Relaxed crystal structures

TaC (Fm-3m), relaxed in PBEsol:
{"group": "Fm-3m", "cell": {"a": 4.44}, "sites": [["Ta", "4a", 0, 0, 0], ["C", "4b", 0.5, 0.5, 0.5]]}

Ta8C7 (Fm-3m), relaxed in r2SCAN:
{"group": "Fm-3m", "cell": {"a": 8.88}, "sites": [["Ta", "24e", 0.2515, 0, 0], ["Ta", "8c", 0.25, 0.25, 0.25], ["C", "4b", 0.5, 0.5, 0.5], ["C", "24d", 0, 0.25, 0.25]]}

Ta7Al (Im-3m), relaxed in r2SCAN:
{"group": "Im-3m", "cell": {"a": 6.561}, "sites": [["Al", "2a", 0, 0, 0], ["Ta", "6b", 0, 0.5, 0.5], ["Ta", "8c", 0.25, 0.25, 0.25]]}

Ta7Al (Im-3m), relaxed in PBEsol:
{"group": "Im-3m", "cell": {"a": 6.527}, "sites": [["Al", "2a", 0, 0, 0], ["Ta", "6b", 0, 0.5, 0.5], ["Ta", "8c", 0.25, 0.25, 0.25]]}

Ta7AlC8 (Fm-3m), relaxed in r2SCAN:
{"group": "Fm-3m", "cell": {"a": 8.877}, "sites": [["Al", "4a", 0, 0, 0], ["Ta", "4b", 0.5, 0.5, 0.5], ["Ta", "24d", 0, 0.25, 0.25], ["C", "24e", 0.2458, 0, 0], ["C", "8c", 0.25, 0.25, 0.25]]}
